Relaxed surfaces of As2Se2Te (R-3m)

Miller indices refer to the conventional cell with roughly a = 3.8 Å, c = 27.4 Å. A slab's termination, or an adsorbate's site, needn't be the most stable one. Unless it was free, the lattice is the bulk crystal's, which may come from another functional.

A (0001) slab (4 As, 4 Se and 2 Te atoms), relaxed in r2SCAN+rVV10:
10
Lattice="3.8721 0 0 -1.936 3.3533 0 0 0 30.4221" pbc="T T F"
Se 0 0 7.12
As 1.936 1.118 8.534
Te 0 2.236 10.455
As 0 0 12.366
Se 1.936 1.118 13.795
Se 0 2.236 16.627
As 0 0 18.056
Te 1.936 1.118 19.967
As 0 2.236 21.889
Se 0 0 23.302
